Relaxed surfaces of W2TaC (P4/nmm)

Miller indices refer to the conventional cell with roughly a = 3.2 Å, c = 10.9 Å. A slab's termination, or an adsorbate's site, needn't be the most stable one. Unless it was free, the lattice is the bulk crystal's, which may come from another functional.

A (001) slab (2 C, 2 Ta and 4 W atoms), relaxed in RPBE:
8
Lattice="3.2007 0 0 0 3.2007 0 0 0 23.7491" pbc="T T F"
C 2.401 2.401 7.379
Ta 0.8 0.8 7.69
W 2.401 2.401 9.574
W 0.8 0.8 11.048
W 2.401 2.401 12.701
W 0.8 0.8 14.175
Ta 2.401 2.401 16.059
C 0.8 0.8 16.37

A (001) slab with H added as an adsorbate (8 C, 1 H, 8 Ta and 16 W atoms), relaxed in RPBE with the first 16 atoms held:
33
Lattice="6.4014 0 0 0 6.4014 0 0 0 23.7491" pbc="T T F"
C 2.401 2.401 6.129
C 5.601 2.401 6.129
C 2.401 5.601 6.129
C 5.601 5.601 6.129
Ta 0.8 0.8 6.44
Ta 4.001 0.8 6.44
Ta 0.8 4.001 6.44
Ta 4.001 4.001 6.44
W 2.401 2.401 8.324
W 5.601 2.401 8.324
W 2.401 5.601 8.324
W 5.601 5.601 8.324
W 0.8 0.8 9.798
W 4.001 0.8 9.798
W 0.8 4.001 9.798
W 4.001 4.001 9.798
W 2.39 2.39 11.449
W 5.611 2.39 11.449
W 2.39 5.611 11.449
W 5.611 5.611 11.449
W 4.001 0.8 12.938
W 0.8 4.001 12.938
W 4.001 4.001 12.92
W 0.8 0.8 13.008
Ta 2.431 2.431 14.781
Ta 5.571 2.431 14.781
Ta 2.431 5.571 14.781
Ta 5.571 5.571 14.781
C 4.001 0.8 15.149
C 0.8 4.001 15.149
C 4.001 4.001 15.126
C 0.8 0.8 15.286
H 0.8 0.8 16.392
